Relaxed crystal structures

BaAl3Ge3 (Pm-3n), relaxed in r2SCAN:
{"group": "Pm-3n", "cell": {"a": 7.057}, "sites": [["Ba", "2a", 0, 0, 0], ["Al", "6c", 0.25, 0, 0.5], ["Ge", "6d", 0.25, 0.5, 0]]}

BaAl3Si3 (Pm-3n), relaxed in r2SCAN:
{"group": "Pm-3n", "cell": {"a": 6.986}, "sites": [["Ba", "2a", 0, 0, 0], ["Al", "6c", 0.25, 0, 0.5], ["Si", "6d", 0.25, 0.5, 0]]}

BaAl2Si4 (I4/mmm), relaxed in r2SCAN:
{"group": "I4/mmm", "cell": {"a": 7.215, "c": 6.273}, "sites": [["Ba", "2a", 0, 0, 0], ["Al", "4d", 0, 0.5, 0.25], ["Si", "8j", 0.2683, 0.5, 0]]}

BaAl2Ge4 (I4/mmm), relaxed in r2SCAN:
{"group": "I4/mmm", "cell": {"a": 7.396, "c": 6.358}, "sites": [["Ba", "2a", 0, 0, 0], ["Al", "4d", 0, 0.5, 0.25], ["Ge", "8j", 0.2627, 0.5, 0]]}

BaZn2Ge4 (I4/mmm), relaxed in PBE:
{"group": "I4/mmm", "cell": {"a": 7.468, "c": 6.252}, "sites": [["Ba", "2a", 0, 0, 0], ["Zn", "4d", 0, 0.5, 0.25], ["Ge", "8j", 0.2638, 0.5, 0]]}

BaPd5Al3 (Cmcm), relaxed in r2SCAN:
{"group": "Cmcm", "cell": {"a": 4.085, "b": 13.011, "c": 12.81}, "sites": [["Ba", "4c", 0, 0.8227, 0.25], ["Pd", "4a", 0, 0, 0], ["Pd", "8f", 0, 0.5433, 0.1442], ["Pd", "8f", 0, 0.1966, 0.0678], ["Al", "8f", 0, 0.3807, 0.0298], ["Al", "4c", 0, 0.092, 0.25]]}

BaCu5Ge3 (Cmcm), relaxed in r2SCAN:
{"group": "Cmcm", "cell": {"a": 4.013, "b": 12.483, "c": 12.232}, "sites": [["Ba", "4c", 0, 0.8243, 0.25], ["Cu", "4a", 0, 0, 0], ["Cu", "8f", 0, 0.5442, 0.149], ["Cu", "8f", 0, 0.1864, 0.0643], ["Ge", "8f", 0, 0.379, 0.0354], ["Ge", "4c", 0, 0.104, 0.25]]}

BaCu5Al2Ge (Cmcm), relaxed in r2SCAN:
{"group": "Cmcm", "cell": {"a": 4.05, "b": 12.389, "c": 12.411}, "sites": [["Ba", "4c", 0, 0.8236, 0.25], ["Cu", "4a", 0, 0, 0], ["Cu", "8f", 0, 0.5422, 0.1507], ["Cu", "8f", 0, 0.1861, 0.0686], ["Al", "8f", 0, 0.3798, 0.0292], ["Ge", "4c", 0, 0.1024, 0.25]]}

BaCu4AlGe3 (Cmcm), relaxed in r2SCAN:
{"group": "Cmcm", "cell": {"a": 4.04, "b": 12.674, "c": 12.279}, "sites": [["Ba", "4c", 0, 0.8186, 0.25], ["Al", "4a", 0, 0, 0], ["Cu", "8f", 0, 0.5423, 0.1462], ["Cu", "8f", 0, 0.1798, 0.0699], ["Ge", "8f", 0, 0.3687, 0.0397], ["Ge", "4c", 0, 0.0977, 0.25]]}

BaPt5Ge3 (Cmcm), relaxed in r2SCAN:
{"group": "Cmcm", "cell": {"a": 4.028, "b": 12.999, "c": 12.972}, "sites": [["Ba", "4c", 0, 0.8418, 0.25], ["Pt", "4a", 0, 0, 0], ["Pt", "8f", 0, 0.5503, 0.1443], ["Pt", "8f", 0, 0.2023, 0.0728], ["Ge", "8f", 0, 0.3824, 0.0381], ["Ge", "4c", 0, 0.1136, 0.25]]}
